Relaxed crystal structures

Rb2CaF4 (I4/mmm), relaxed in r2SCAN+rVV10:
{"group": "I4/mmm", "cell": {"a": 4.391, "c": 13.951}, "sites": [["Rb", "4e", 0, 0, 0.3532], ["Ca", "2a", 0, 0, 0], ["F", "4c", 0, 0.5, 0], ["F", "4e", 0, 0, 0.1602]]}
